Relaxed surfaces of La4GeSe3 (I4/mmm)

Miller indices refer to the conventional cell with roughly a = 6.1 Å, c = 12.4 Å. A slab's termination, or an adsorbate's site, needn't be the most stable one. Unless it was free, the lattice is the bulk crystal's, which may come from another functional.

A (001) slab (2 Ge, 8 La and 6 Se atoms), relaxed in RPBE with the first 8 atoms held:
16
Lattice="6.2003 0 0 0 6.2003 0 0 0 25.0414" pbc="T T F"
Se 3.1 3.1 6.505
Ge 0 0 6.577
La 3.1 0 6.674
La 0 3.1 6.674
La 0 0 9.624
Se 3.1 0 9.684
Se 0 3.1 9.684
La 3.1 3.1 9.744
Se 0 0 12.721
La 3.1 0 12.807
La 0 3.1 12.807
Ge 3.1 3.1 12.781
La 0 0 15.677
La 3.1 3.1 15.715
Se 3.1 0 16.03
Se 0 3.1 16.03

A (001) slab with N added as an adsorbate (2 Ge, 8 La, 1 N and 6 Se atoms), relaxed in RPBE with the first 8 atoms held:
17
Lattice="6.2003 0 0 0 6.2003 0 0 0 25.0414" pbc="T T F"
Se 3.1 0 6.507
Se 0 3.1 6.507
La 0 0 6.812
La 3.1 3.1 6.813
Se 0 0 9.744
La 3.1 0 9.744
La 0 3.1 9.744
Ge 3.1 3.1 9.744
La 3.097 3.103 12.793
Se 3.123 0.002 12.885
Se 6.199 3.077 12.885
La 0.028 6.172 12.853
Se 3.004 3.196 15.811
La 3.366 0.093 16.078
La 6.107 2.834 16.078
Ge 0.194 6.006 16.061
N 5.207 0.993 17.013

A (001) slab (2 Ge, 8 La and 6 Se atoms), relaxed in RPBE with the first 8 atoms held:
16
Lattice="6.2003 0 0 0 6.2003 0 0 0 25.0414" pbc="T T F"
Se 3.1 0 6.507
Se 0 3.1 6.507
La 0 0 6.812
La 3.1 3.1 6.813
Se 0 0 9.744
La 3.1 0 9.744
La 0 3.1 9.744
Ge 3.1 3.1 9.744
La 3.104 3.096 12.787
Se 0.005 3.096 12.855
La 0.004 6.196 12.851
Se 3.104 6.196 12.855
La 0.006 3.094 15.853
Ge 0.006 6.194 15.935
La 3.106 6.195 15.853
Se 3.105 3.095 16.019
